Relaxed surfaces of WNiB (Pnma)

Miller indices refer to the conventional cell with roughly a = 5.7 Å, b = 3.3 Å, c = 6.6 Å. A slab's termination, or an adsorbate's site, needn't be the most stable one. Unless it was free, the lattice is the bulk crystal's, which may come from another functional.

A (210) slab (20 B, 20 Ni and 20 W atoms), relaxed in r2SCAN:
60
Lattice="6.6063 0 0 0 8.6552 0 0 0 24.5715" pbc="T T F"
B 5.773 2.187 7.478
B 4.137 6.515 7.478
W 4.522 4.285 7.771
W 5.388 8.613 7.771
Ni 3.696 1.863 7.891
Ni 6.213 6.19 7.891
Ni 0.39 3.825 8.044
Ni 2.914 8.152 8.044
W 1.118 1.385 8.437
B 2.428 3.436 8.365
W 2.186 5.713 8.437
B 0.875 7.764 8.365
B 4.136 0.405 9.527
B 5.774 4.732 9.527
W 5.467 2.377 9.763
W 4.443 6.705 9.763
Ni 3.646 4.242 10.09
Ni 6.263 8.57 10.09
Ni 2.935 1.959 10.219
Ni 0.368 6.286 10.219
W 1.13 3.826 10.535
W 2.173 8.153 10.535
B 0.87 1.496 10.74
B 2.433 5.823 10.74
B 4.163 2.854 11.679
B 5.746 7.181 11.679
W 4.42 0.499 11.883
W 5.489 4.827 11.883
Ni 6.224 2.378 12.202
Ni 3.686 6.706 12.202
Ni 0.383 0.069 12.37
Ni 2.921 4.396 12.37
W 2.186 1.948 12.688
W 1.117 6.276 12.688
B 0.86 3.921 12.892
B 2.443 8.248 12.892
B 5.736 0.952 13.832
B 4.173 5.279 13.832
W 4.433 2.949 14.037
W 5.477 7.277 14.037
Ni 3.671 0.488 14.352
Ni 6.238 4.816 14.352
Ni 0.343 2.533 14.481
Ni 2.96 6.86 14.481
W 1.14 0.07 14.808
W 2.163 4.397 14.808
B 2.471 2.043 15.045
B 0.833 6.37 15.045
W 5.489 1.062 16.135
W 4.421 5.39 16.135
B 5.731 3.338 16.207
B 4.178 7.666 16.207
Ni 3.693 2.95 16.527
Ni 6.217 7.278 16.527
Ni 2.91 0.584 16.68
Ni 0.393 4.912 16.68
W 1.218 2.49 16.801
W 2.085 6.817 16.801
B 0.834 0.26 17.093
B 2.47 4.587 17.093

A (112) slab (20 B, 20 Ni and 20 W atoms), relaxed in r2SCAN:
60
Lattice="6.5682 0 0 -3.3434 8.6952 0 0 0 24.5299" pbc="T T F"
Ni 0.343 8.131 7.479
B 1.677 4.242 7.628
B -0.94 6.448 7.555
Ni 1.274 2.284 7.928
Ni 3.483 3.243 7.938
W 3.517 5.779 7.894
W 5.398 1.376 7.99
B 3.068 1.234 8.214
W -0.622 4.121 8.17
B 2.304 7.808 8.318
W -2.059 8.333 8.315
Ni 1.026 6.054 8.41
B 0.1 2.435 9.628
B 4.186 4.542 9.614
Ni -1.128 6.266 9.598
W 1.858 4.002 9.895
W 0.498 8.228 9.953
Ni 6.245 0.432 10.147
Ni 1.947 1.409 10.099
W 4.343 2.272 10.19
W 2.956 6.528 10.33
B 0.693 5.953 10.616
B -1.795 8.074 10.574
Ni -0.551 4.241 10.738
Ni 3.769 4.455 11.678
B 5.006 0.617 11.797
B 2.552 2.739 11.752
W 0.264 2.166 12
W -1.127 6.412 12.17
Ni 1.295 7.294 12.234
Ni -3.026 8.258 12.296
W 2.739 0.445 12.36
W 1.349 4.691 12.53
B 3.174 6.241 12.733
B -0.939 4.118 12.778
Ni 4.412 2.402 12.852
Ni 2.163 2.616 13.792
B 0.92 0.905 13.914
B 0.064 7.478 13.956
W 5.224 0.33 14.2
W 3.838 4.585 14.34
Ni -0.334 5.448 14.431
Ni 1.936 6.425 14.383
W -0.246 2.855 14.635
W -2.229 7.325 14.577
Ni 2.74 0.591 14.932
B 3.995 2.315 14.916
B 1.512 4.422 14.902
Ni 0.586 0.803 16.12
W 0.328 7.219 16.215
B 2.533 7.744 16.212
B -1.456 5.623 16.316
W 2.235 2.737 16.36
W 2.783 5.481 16.539
W 4.663 1.078 16.636
Ni 4.698 3.614 16.592
Ni 0.338 4.573 16.602
B -0.065 2.615 16.902
B 2.552 0.409 16.975
Ni -2.074 7.422 17.051

A (001) slab (8 B, 8 Ni and 8 W atoms), relaxed in r2SCAN:
24
Lattice="3.2543 0 0 0 5.7053 0 0 0 27.1851" pbc="T T F"
Ni 0.814 0.777 7.485
B 0.814 4.305 7.985
W 2.441 2.748 8.183
W 2.441 5.499 9.061
B 0.814 1.549 9.433
Ni 0.814 3.674 9.993
Ni 2.441 2.025 10.642
B 2.441 4.194 11.157
W 0.814 0.177 11.413
W 0.814 3.007 12.49
B 2.441 1.303 12.714
Ni 2.441 4.878 13.205
Ni 0.814 0.828 13.981
B 0.814 4.403 14.471
W 2.441 2.698 14.695
W 2.441 5.528 15.772
B 0.814 1.511 16.029
Ni 0.814 3.68 16.543
Ni 2.441 2.032 17.192
B 2.441 4.157 17.753
W 0.814 0.207 18.124
W 0.814 2.958 19.002
B 2.441 1.401 19.201
Ni 2.441 4.928 19.7

A (101) slab (12 B, 12 Ni and 12 W atoms), relaxed in r2SCAN:
36
Lattice="3.2543 0 0 0 8.7289 0 0 0 26.9403" pbc="T T F"
Ni 0.814 1.543 7.447
B 2.441 6.501 7.718
Ni 0.814 5.305 7.849
W 2.441 3.269 8.361
B 2.441 0.824 8.471
W 0.814 7.846 8.452
B 0.814 4.163 9.752
W 2.441 5.842 9.816
W 0.814 1.789 9.971
Ni 2.441 8.473 10.412
B 0.814 7.225 10.803
Ni 2.441 3.516 10.983
B 2.441 1.504 11.735
Ni 0.814 5.194 11.711
Ni 0.814 0.257 12.154
W 2.441 6.977 12.605
W 0.814 2.825 12.884
B 2.441 4.575 12.881
W 2.441 0.904 14.057
B 0.814 7.883 14.059
W 0.814 5.481 14.336
Ni 2.441 3.472 14.786
B 0.814 2.225 15.205
Ni 2.441 7.264 15.229
Ni 0.814 0.213 15.957
B 2.441 5.233 16.137
Ni 0.814 3.985 16.528
W 2.441 1.94 16.969
W 0.814 6.616 17.125
B 2.441 8.295 17.188
B 0.814 2.905 18.469
W 2.441 4.612 18.489
W 0.814 0.46 18.579
Ni 2.441 7.153 19.092
B 0.814 5.957 19.222
Ni 2.441 2.186 19.493

A (013) slab (24 B, 24 Ni and 24 W atoms), relaxed in r2SCAN:
72
Lattice="5.7053 0 0 0 11.788 0 0 0 24.7398" pbc="T T F"
W 0.234 0.74 7.629
B 1.295 2.82 7.627
W 2.619 6.634 7.629
B 1.557 8.714 7.627
Ni 0.764 4.864 7.687
Ni 2.089 10.758 7.687
Ni 4.906 3.099 7.966
B 4.406 5.243 8.034
Ni 3.652 8.993 7.966
B 4.152 11.137 8.034
W 2.986 1.359 8.274
W 5.572 7.253 8.274
W 2.722 4.03 9.027
W 0.13 9.924 9.027
B 1.327 0.199 9.415
B 1.526 6.093 9.415
Ni 0.81 2.25 9.564
Ni 2.043 8.144 9.564
Ni 4.863 0.482 9.843
Ni 3.695 6.376 9.843
B 4.355 2.511 9.868
B 4.202 8.405 9.868
W 5.518 4.588 10.054
W 3.04 10.482 10.054
W 2.687 1.289 11.032
W 0.166 7.183 11.032
B 1.547 3.386 11.203
B 1.306 9.28 11.203
Ni 2.023 5.402 11.291
Ni 0.829 11.296 11.291
Ni 3.655 3.649 11.569
Ni 4.903 9.543 11.569
B 4.174 5.695 11.747
B 4.384 11.589 11.747
W 5.537 1.898 11.914
W 3.021 7.792 11.914
W 0.169 4.499 12.826
W 2.684 10.393 12.826
B 1.531 0.703 12.992
B 1.322 6.597 12.992
Ni 2.05 2.749 13.171
Ni 0.803 8.643 13.171
Ni 3.682 0.995 13.449
Ni 4.876 6.889 13.449
B 4.158 3.012 13.537
B 4.4 8.906 13.537
W 3.018 5.108 13.708
W 5.54 11.002 13.708
W 0.187 1.809 14.686
W 2.665 7.703 14.686
Ni 2.011 0.021 14.897
B 1.35 3.887 14.871
Ni 0.842 5.915 14.897
B 1.503 9.781 14.871
Ni 4.895 4.147 15.176
Ni 3.663 10.041 15.176
B 4.18 0.305 15.324
B 4.378 6.199 15.324
W 2.983 2.368 15.712
W 5.575 8.262 15.712
W 2.719 5.039 16.466
W 0.134 10.933 16.466
B 1.299 1.154 16.706
B 1.554 7.048 16.706
Ni 0.799 3.299 16.774
Ni 2.054 9.193 16.774
Ni 4.942 1.533 17.053
B 4.41 3.578 17.112
W 5.471 5.657 17.111
Ni 3.616 7.427 17.053
B 4.148 9.472 17.112
W 3.087 11.551 17.111
